Relaxed structures: amorphous Si62La17Al16Y5 oxynitride with 40% N

A learned potential made each cell by melting and quenching, and DFT then relaxed it at 0 K.

A cell of the glass, with its volume free (Al7La7N24O36Si24Y2), relaxed in r2SCAN+rVV10:
100
Lattice="10.9969 0 0 0 10.9969 0 0 0 10.9969" pbc="T T T"
Si 7.24 4.057 0.001
O 7.916 2.568 0.137
O 8.489 5.058 0.058
O 0.972 2.482 0.461
N 10.767 6.205 0.484
Si 6.749 10.142 0.545
Si 9.119 6.448 0.648
La 3.448 0.206 0.735
Al 4.672 5.366 0.984
O 6.102 4.346 1.073
O 10.313 9.539 1.169
N 5.307 9.795 1.245
N 7.834 0.006 1.413
Al 8.284 1.806 1.709
N 10.024 1.135 1.811
O 3.462 4.312 1.919
Si 0.562 1.753 1.96
O 4.461 1.762 2.011
N 4.911 6.868 1.988
Si 9.375 10.561 2.067
La 1.191 5.487 2.249
O 8.576 6.651 2.163
O 1.726 0.688 2.301
Si 4.932 8.552 2.277
Si 4.023 3.047 2.866
N 8.25 3.016 3.067
N 0.371 2.954 3.248
N 3.578 9.044 3.167
O 6.463 8.358 3.404
Si 8.589 6.102 3.665
Al 5.582 6.565 3.682
O 1.58 7.121 3.716
N 9.035 10.044 3.667
Si 9.742 3.456 3.771
O 5.213 3.704 3.806
N 9.966 5.147 3.898
Al 6.919 3.77 4.072
Si 7.908 8.877 4.075
N 3.018 2.564 4.161
N 7.055 5.603 4.238
Si 2.918 7.892 4.256
La 3.05 0.055 4.461
Si 1.521 3.156 4.554
O 8.758 7.504 4.575
O 1.732 4.757 4.846
N 4.191 6.803 4.956
O 5.15 10.828 5.177
O 9.649 2.799 5.324
N 2.356 8.821 5.63
O 7.395 9.295 5.61
O 7.094 3.201 5.842
La 3.966 4.352 5.936
La 0.154 6.155 5.929
O 1.167 2.668 6.076
La 9.392 10.876 6.082
Si 6.09 10.163 6.275
Si 8.694 3.465 6.498
N 0.814 0.099 6.554
O 8.917 5.058 6.603
La 7.272 6.816 6.654
Si 1.2 9.437 6.73
N 10.705 8.625 6.764
O 7.001 0.375 6.927
Y 3.757 7.725 7.061
Si 1.328 1.556 7.282
Al 6.81 2.072 7.3
O 2.988 1.416 7.404
O 5.459 5.467 7.441
N 5.455 9.097 7.397
O 2.853 5.73 7.738
N 8.572 2.39 7.783
O 5.196 2.535 7.832
O 8.567 8.18 8.135
O 2.063 9.096 8.131
Si 10.194 7.924 8.241
N 10.718 6.332 8.433
Si 4.032 1.72 8.616
N 0.745 2.205 8.733
Si 5.707 5.469 9.075
O 6.579 6.836 9.138
Al 5.234 9.776 9.084
O 4.611 0.423 9.357
Si 2.835 5.693 9.408
O 6.656 4.199 9.474
Al 7.586 8.181 9.607
O 10.685 8.627 9.617
Y 9.66 2.052 9.684
Si 2.293 8.698 9.72
O 10.113 0.067 9.948
O 3.206 2.452 9.854
Si 0.482 6.102 9.949
O 3.879 8.934 9.857
N 6.836 9.776 9.942
Si 1.613 2.967 9.964
N 1.572 4.659 9.972
N 1.978 7.078 10
N 4.358 5.485 10.094
O 1.526 9.839 10.679
Si 10.825 9.837 10.654
O 8.488 7.744 10.963

A cell of the glass, with its volume free (Al6La7N25O37Si26Y2), relaxed in r2SCAN+rVV10:
103
Lattice="10.9064 0 0 0 10.9064 0 0 0 10.9064" pbc="T T T"
O 10.055 6.726 0.108
Si 4.281 6.845 0.053
O 3.356 0.084 0.231
Si 3.603 1.713 0.185
O 1.166 8.618 0.174
N 1.995 2.404 0.307
Si 10.415 8.374 0.365
Si 10.342 5.127 0.484
O 5.78 7.097 0.617
Al 4.612 9.783 0.554
O 7.417 2.755 0.965
N 1.015 4.86 0.959
La 8.062 0.502 1.228
N 4.797 2.34 1.2
Si 7.681 4.337 1.35
N 3.333 6.562 1.418
Si 1.454 3.314 1.63
O 0.925 0.042 1.672
N 9.326 4.57 1.755
N 9.902 8.793 1.904
Si 2.076 5.668 1.994
O 4.236 9.271 2.196
O 6.694 4.931 2.44
N 0.157 2.557 2.52
La 2.031 8.905 2.545
O 6.353 0.56 2.768
Si 5.295 1.826 2.752
N 2.52 4.138 2.784
Y 5.261 6.417 2.829
Si 0.366 0.92 2.91
O 1.154 6.688 2.948
Si 9.843 3.647 3.136
O 9.813 0.241 3.239
Si 9.735 9.483 3.401
O 4.018 1.127 3.546
O 6.541 7.941 3.485
O 8.571 2.805 3.752
O 5.951 2.815 3.957
O 1.407 0.552 4.073
O 10.492 4.605 4.252
O 8.371 9.43 4.25
La 5.121 9.909 4.268
Si 2.957 4.238 4.428
Al 0.549 6.034 4.467
O 3.763 7.636 4.514
O 0.017 9.017 4.491
O 4.386 5.126 4.623
Al 2.809 1.183 4.808
Si 7.338 2.881 4.847
Si 7.45 8.186 4.785
O 2.957 2.866 5.307
N 2.062 5.431 5.272
O 8.386 6.987 5.273
Si 3.5 6.366 5.5
O 7.671 4.148 5.834
N 6.388 8.756 5.942
O 7.094 1.688 5.997
O 10.771 6.597 5.96
O 10.467 2.236 6.084
N 3.477 0.19 6.214
Si 0.248 9.173 6.158
O 1.84 8.673 6.343
Si 9.329 6.99 6.624
N 0.716 10.734 6.753
La 0.137 4.284 6.938
Si 2.319 10.158 7.025
N 3.929 6.262 7.146
N 9.815 8.604 7.112
Si 10.712 1.156 7.243
La 4.585 2.198 7.219
Si 7.795 4.483 7.491
Al 7.931 1.49 7.562
Si 6.257 8.727 7.553
N 8.772 5.868 7.74
N 9.316 0.366 7.877
N 6.149 4.445 8.044
N 2.105 4.348 8.236
Si 5.241 5.858 8.17
N 8.566 3.091 8.265
O 6.161 7.224 8.277
O 5.163 9.767 8.257
Si 9.2 9.642 8.388
Si 2.829 5.806 8.476
N 7.517 9.372 8.526
N 0.412 2.147 8.637
O 6.543 1.13 8.689
O 2.305 9.908 8.669
O 1.84 7.003 8.899
Si 6.334 10.464 9.245
N 3.872 2.24 9.429
Si 9.802 2.748 9.437
Al 2.087 2.989 9.374
N 4.232 5.769 9.615
Al 2.272 8.468 9.653
O 10.176 4.231 10.034
N 9.73 9.269 10
Y 5.979 3.271 10.215
La 7.701 7.272 10.191
La 0.724 0.259 10.323
O 3.846 8.395 10.459
O 9.572 1.615 10.582
O 7.392 5.011 10.773
N 6.265 10.273 10.885

A cell of the glass, with its volume free (Al6La7N23O36Si24Y2), relaxed in r2SCAN+rVV10:
98
Lattice="10.8132 0 0 0 10.8132 0 0 0 10.8132" pbc="T T T"
Si 1.391 10.46 0.011
Si 2.588 7.617 0.106
N 5.498 1.683 0.248
Si 10.506 1.381 0.664
Si 6.016 5.881 0.7
O 7.605 6.213 0.898
O 6.936 8.987 0.907
O 8.925 1.415 1.097
O 0.306 2.873 1.149
Al 5.172 8.663 1.107
O 5.586 4.35 1.156
N 0.832 0.362 1.448
N 9.816 8.001 1.386
N 3.402 2.489 1.476
O 2.255 6.822 1.488
Si 5.121 2.743 1.551
La 8.789 3.971 1.588
Al 8.01 7.788 1.647
Y 7.023 0.438 1.729
O 5.265 6.963 1.69
O 4.832 9.943 2.231
Al 1.754 2.864 2.389
O 6.237 2.396 2.695
Al 1.292 5.968 2.704
N 10.265 5.547 2.844
Si 9.994 7.309 2.938
O 2.192 4.508 3.011
Si 0.895 0.172 3.1
N 8.346 7.531 3.405
O 6.868 5.146 3.499
Si 3.888 9.637 3.528
N 2.196 9.978 3.487
O 10.316 10.165 3.468
La 4.389 5.647 3.59
N 1.033 1.728 3.83
N 0.653 7.47 3.819
N 3.533 7.952 3.927
N 7.57 10.679 3.947
O 9.359 3.41 4.007
Si 1.92 8.465 4.231
Si 7.486 6.433 4.344
Si 10.009 4.833 4.425
Si 9.119 10.309 4.594
N 4.702 10.139 4.895
La 7.185 3.189 4.99
O 6.171 7.006 5.101
Si 6.281 10.747 5.053
O 9.726 0.759 5.442
Si 0.359 1.528 5.411
O 5.847 1.479 5.351
N 8.713 5.664 5.353
O 4.843 3.999 5.466
O 0.45 5.078 5.455
O 9.22 9.026 5.579
O 3.392 6.118 5.816
O 1.702 8.733 5.92
Y 4.586 8.146 6.001
O 1.564 0.574 6.226
O 0.022 2.661 6.452
Si 3.811 4.718 6.466
La 10.398 7.522 6.474
O 6.642 10.13 6.55
La 4.021 1.3 6.765
O 2.618 3.538 6.773
Al 0.63 4.138 6.985
Si 8.391 5.405 7.048
Si 1.679 9.977 7.059
O 7.309 4.254 7.254
O 8.132 6.895 7.6
O 9.882 5.063 7.676
O 0.231 9.723 7.794
O 6.236 1.587 7.916
N 3.14 9.926 7.865
Si 6.811 0.063 8.055
N 4.098 4.867 8.145
O 4.549 7.669 8.197
Si 2.741 3.75 8.595
N 8.352 10.626 8.594
N 1.169 4.213 8.765
Si 9.91 10.298 8.948
Si 4.225 9.248 9.004
N 5.735 9.948 8.993
Si 4.309 6.275 9.078
N 3.602 2.471 9.228
La 6.249 3.422 9.248
La 7.304 8.169 9.267
Al 10.397 4.829 9.446
O 9.663 8.756 9.646
O 2.862 6.41 9.829
N 5.755 6.052 9.894
N 0.053 0.476 9.976
O 10.673 6.413 10.137
O 8.978 4.052 10.157
O 2.892 0.257 10.584
N 3.976 8.585 10.591
N 1.302 8.734 10.639
Si 3.749 1.661 10.729
Si 10.59 7.907 10.722

A cell of the glass, with its volume free (Al6La6N24O35Si25Y2), relaxed in r2SCAN+rVV10:
98
Lattice="10.6986 0 0 0 10.6986 0 0 0 10.6986" pbc="T T T"
Al 7.39 1.365 0.092
O 3.815 7.821 0.098
N 5.677 0.864 0.545
La 3.027 3.509 0.519
Si 2.7 8.905 0.595
N 8.219 2.899 0.71
La 9.969 9.445 0.768
O 6.365 8.78 1.042
O 8.518 7.468 1.192
N 3.611 10.147 1.212
Si 1.878 6.383 1.469
N 7.972 0.129 1.575
O 6.072 6.441 1.595
Si 6.329 10.318 1.55
N 1.774 8.063 1.744
O 3.366 5.702 1.881
Y 10.343 3.787 2.044
N 5.491 3.892 1.992
Si 7.118 7.656 2.014
O 1.625 3.016 2.095
Si 7.28 3.547 2.064
O 0.538 5.795 2.098
Si 4.953 5.497 2.369
O 8.223 4.755 2.608
O 0.509 10.156 2.632
Si 3.929 10.556 2.807
O 9.743 1.79 2.913
Si 8.335 1.051 3.005
O 5.532 10.154 3.001
O 3.797 1.449 3.07
Si 1.499 8.999 3.172
N 7.052 2.211 3.317
Al 5.083 2.621 3.304
O 7.382 7.925 3.556
O 2.946 9.61 3.652
O 4.931 5.848 3.903
La 9.28 6.296 4.121
La 1.091 1.645 4.198
O 10.559 4.084 4.227
O 8.208 0.082 4.327
O 0.802 8.136 4.322
N 5.259 3.18 5.057
O 5.666 0.71 5.247
Si 6.54 2.08 5.15
Y 6.374 9.307 5.217
Al 5.508 4.955 5.255
O 7.282 5.324 5.321
O 0.626 6.115 5.622
O 2.262 0.257 5.711
Si 0.468 4.477 5.681
N 3.045 7.345 5.748
Si 1.435 7.571 5.82
Si 8.752 0.492 5.907
N 10.363 0.72 5.905
N 1.868 3.575 5.973
N 7.779 1.974 6.308
N 5.907 7.311 6.327
O 8.737 7.235 6.388
O 9.805 4.476 6.591
Si 7.301 6.427 6.552
Si 4.283 6.96 6.722
N 7.961 9.936 6.731
Al 0.884 10.369 6.719
La 3.851 1.119 6.864
N 4.387 5.152 6.888
O 4.853 9.706 6.903
N 0.641 8.531 6.992
Si 2.8 4.299 7.13
Al 9.875 7.767 7.738
Si 7.637 2.294 7.999
Si 9.063 4.836 8.002
N 7.483 5.555 7.997
O 1.834 5.146 8.148
O 1.514 0.476 8.17
O 3.619 3.282 8.201
O 6.125 3.046 8.271
Si 5.019 4.279 8.356
N 4.111 7.539 8.377
Si 4.899 9.053 8.35
Si 7.828 9.929 8.372
N 8.862 3.275 8.634
N 10.042 6.082 8.808
O 6.489 8.981 8.877
N 7.738 0.844 9.034
O 8.998 8.874 9.018
O 4.243 10.21 9.279
Si 0.783 5.374 9.406
Si 1.485 0.602 9.75
N 4.745 5.257 9.738
Si 3.619 6.576 9.719
La 7.003 6.784 9.868
Al 9.749 2.689 10.054
O 0.005 1.153 10.308
N 2.854 1.432 10.271
O 0.356 3.969 10.261
O 1.538 9.674 10.344
N 1.992 6.105 10.42
Si 4.152 0.438 10.624

A cell of the glass, with its volume free (Al7La7N24O36Si24Y2), relaxed in r2SCAN+rVV10:
100
Lattice="10.8486 0 0 0 10.8486 0 0 0 10.8486" pbc="T T T"
Si 4.349 1.075 0.437
Al 1.423 2.589 0.373
La 10.143 8.01 0.501
O 3.099 2.173 0.716
La 4.398 4.266 0.703
N 5.732 1.991 0.824
Si 6.587 6.466 0.929
N 4.981 7.01 1.204
O 2.208 4.758 1.348
O 4.121 10.571 1.297
N 7.997 7.245 1.429
O 1.296 8.776 1.524
O 0.51 2.931 1.886
O 6.552 4.996 1.943
La 8.775 3.222 2.034
Si 1.19 4.34 2.501
O 10.584 5.159 2.688
O 8.127 9.544 2.711
O 10.562 0.015 2.916
Al 4.741 7.501 2.922
Si 7.939 7.935 2.967
Si 1.735 8.42 3.011
Al 3.823 10.493 2.965
O 8.427 1.304 3.102
O 3.388 8.742 3.104
O 1.602 6.835 3.246
O 2.364 0.484 3.42
Si 8.997 10.725 3.432
Si 6.789 5.441 3.55
N 6.492 7.204 3.724
N 9.451 7.522 3.833
N 8.324 4.887 3.902
Si 9.717 5.807 3.94
Si 0.927 0.06 4.027
N 2.016 4.362 4.012
N 5.245 10.514 4.081
O 3.897 6.586 4.281
O 6.814 2.468 4.432
Si 2.371 5.965 4.397
N 0.951 9.168 4.399
Si 5.869 1.127 4.722
N 5.675 4.897 4.668
Si 10.164 8.657 4.971
N 9.137 10.069 5.069
N 4.543 2.155 5.24
N 0.783 1.047 5.367
Y 2.416 2.687 5.381
Si 5.713 3.402 5.377
O 10.364 5.365 5.38
Al 5.324 6.534 5.457
Si 5.272 9.886 5.726
O 1.887 6.563 5.83
N 6.584 0.194 6.096
N 5.207 8.265 6.189
La 8.625 3.729 6.26
Si 8.266 10.79 6.439
N 10.363 7.957 6.541
O 3.956 10.506 6.528
Al 0.344 6.278 6.618
Si 10.789 1.361 6.753
La 2.334 8.923 6.842
N 9.1 1.402 6.869
N 6.367 3.373 6.9
O 7.583 7.367 6.87
O 0.536 2.91 7.141
N 2.939 4.264 7.45
N 5.315 6.026 7.47
Si 8.95 8.092 7.5
Si 6.045 7.666 7.606
N 8.457 9.743 7.799
La 4.991 1.479 7.865
O 0.319 0.366 8.034
Si 3.682 5.689 8.134
O 2.968 7.192 8.119
Al 6.362 4.584 8.243
O 8.121 4.859 8.227
O 0.17 5.596 8.169
Si 1.758 3.368 8.281
O 2.388 1.784 8.4
N 6.124 8.538 9.042
Si 1.604 0.49 9.133
O 2.131 9.82 9.096
O 6.979 1.119 9.18
N 8.89 7.646 9.159
Si 7.715 9.027 9.32
Y 9.141 0.819 9.366
O 5.878 3.461 9.55
Al 8.481 5.883 9.575
O 3.887 5.579 9.746
O 4.187 0.595 9.767
N 1.173 3.813 9.805
Si 0.474 5.395 9.778
O 6.878 5.799 10.322
O 0.78 1.067 10.425
Si 6.72 2.249 10.352
O 1.148 6.77 10.352
La 3.318 7.956 10.461
O 8.496 9.892 10.478
O 9.856 5.407 10.567
O 8.32 2.557 10.696

A cell of the glass, with its volume free (Al6La7N25O37Si26Y2), relaxed in r2SCAN+rVV10:
103
Lattice="10.8354 0 0 0 10.8354 0 0 0 10.8354" pbc="T T T"
Si 6.258 0.999 0.088
N 5.876 2.596 0.455
O 0.885 2.91 0.451
O 5.234 6.112 0.619
N 9.484 1.232 0.767
N 3.359 3.684 1.033
La 0.096 8.132 1.02
Al 0.68 1.113 1.055
Y 2.989 6.219 1.204
Si 8.697 10.523 1.227
O 0.91 5.649 1.255
N 6.998 0.141 1.449
Si 5.688 9.794 1.41
O 6.282 8.298 1.523
O 1.624 10.16 1.477
Si 4.717 2.897 1.668
Si 6.17 6.697 1.815
O 7.649 6.05 1.878
O 9.474 4.291 2.409
O 4.396 1.611 2.537
O 4.518 9.865 2.556
La 7.802 2.623 2.736
O 5.592 3.892 2.71
N 2.122 7.839 2.683
O 0.894 1.567 2.759
N 9.128 9.896 2.826
Al 2.712 9.586 2.861
La 0.895 4.013 2.991
Al 8.918 5.916 3.116
O 5.177 6.331 3.155
O 10.368 6.949 3.213
Al 4.676 0.529 3.87
Si 5.061 4.87 3.923
Si 1.018 7.44 3.894
O 7.459 7.575 3.994
Si 7.929 9.122 3.994
N 2.863 0.031 4.244
Si 1.614 1.149 4.203
O 6.608 10.233 4.243
O 3.533 4.402 4.278
Si 9.627 10.742 4.397
N 8.676 1.336 4.529
O 1.545 6.051 4.641
O 8.476 5.396 4.736
N 5.956 1.807 4.87
O 0.288 0.387 4.967
N 1.734 2.636 4.978
O 0.836 8.563 4.987
Si 7.223 0.694 5.252
N 5.971 4.732 5.331
N 8.907 9.508 5.308
Al 6.983 6.408 5.425
O 10.623 4.447 5.454
Si 2.936 3.595 5.638
Si 5.768 3.126 6.023
Si 0.954 5.48 6.05
Si 9.304 5.48 6.223
O 5.999 7.616 6.302
O 3.75 8.954 6.372
N 4.149 2.895 6.578
La 1.706 9.749 6.695
N 2.225 4.671 6.821
O 8.159 6.577 6.766
N 7.273 0.277 6.876
N 10.661 6.344 6.924
La 10.76 2.302 6.992
O 8.929 4.134 7.131
Si 4.835 8.199 7.218
Y 7.928 8.913 7.209
O 2.134 1.221 7.413
N 6.631 2.929 7.577
Si 3.529 1.912 7.869
Si 6.573 1.231 8.038
N 9.974 8.839 8.083
O 1.609 7.69 8.181
Si 7.876 3.838 8.321
O 4.206 7.148 8.322
Si 10.779 7.389 8.265
O 5.666 9.194 8.308
N 4.877 0.96 8.367
Si 2.086 4.416 8.56
O 0.53 3.959 8.705
N 10.036 0.677 8.802
O 3.166 9.872 8.996
N 3.047 3.052 9.13
Si 4.71 10.277 9.118
O 7.371 5.037 9.235
Si 2.802 7.205 9.189
O 8.869 2.988 9.371
Si 10.099 9.908 9.401
N 7.313 0.956 9.584
N 2.657 5.593 9.631
La 5.147 4.583 9.726
O 10.509 6.765 9.748
Si 8.979 1.392 9.877
O 0.761 9.664 9.998
O 2.756 8.029 10.648
Al 2.351 10.034 10.581
La 10.148 4.701 10.656
O 2.312 1.064 10.828
Si 2.468 2.713 10.764
N 9.136 9.488 10.798
N 5.083 10.474 10.772
